Relaxed structures from a DFT study of a free-standing 0.81 nm diameter [111] nanowire of RuAl (Pm-3m); 20 atoms per repeat

They can include metastable forms, forms that only their symmetry keeps from distorting, and reference structures, such as a clean host or a free molecule. Many lattices were held, and may come from another functional.

A wire (10 Al and 10 Ru atoms), relaxed in PBEsol:
20
Lattice="5.1668 0 0 0 18.3 0 0 -9.15 15.8483" pbc="T F F"
Ru 1.758 3.957 4.899
Al 4.379 3.987 4.87
Al 0.955 6.311 4.918
Ru 3.593 6.331 4.882
Al 0.861 2.685 6.833
Ru 3.445 2.79 6.893
Al 2.628 5.188 6.862
Ru 1.758 7.504 6.947
Al 4.379 7.514 6.906
Ru 0.031 5.12 6.98
Al 2.51 1.636 8.942
Ru 5.131 1.645 8.901
Ru 1.692 4.03 8.869
Al 4.262 3.962 8.986
Ru 3.445 6.36 8.955
Al 0.861 6.465 9.015
Al 0.766 2.84 10.93
Ru 5.131 5.193 10.95
Ru 3.295 2.819 10.966
Al 2.51 5.163 10.978

A wire (10 Al and 10 Ru atoms, spin-polarized), relaxed in r2SCAN:
20
Lattice="5.1668 0 0 0 18.3 0 0 -9.15 15.8483" pbc="T F F"
Ru 1.717 3.967 4.844
Ru 3.508 6.355 4.842
Al 4.336 4.002 4.888
Al 0.887 6.306 4.926
Al 0.865 2.748 6.868
Ru 3.446 2.756 6.877
Al 2.594 5.186 6.865
Ru 1.718 7.547 6.91
Al 4.336 7.491 6.903
Ru 5.162 5.135 6.955
Ru 0.003 1.605 8.934
Al 2.552 1.657 8.947
Ru 1.729 4.013 8.897
Al 4.298 3.964 8.982
Al 0.864 6.403 8.978
Ru 3.446 6.392 8.975
Al 0.83 2.843 10.925
Ru 3.378 2.796 11.005
Al 2.552 5.148 10.962
Ru 0.003 5.185 11.002
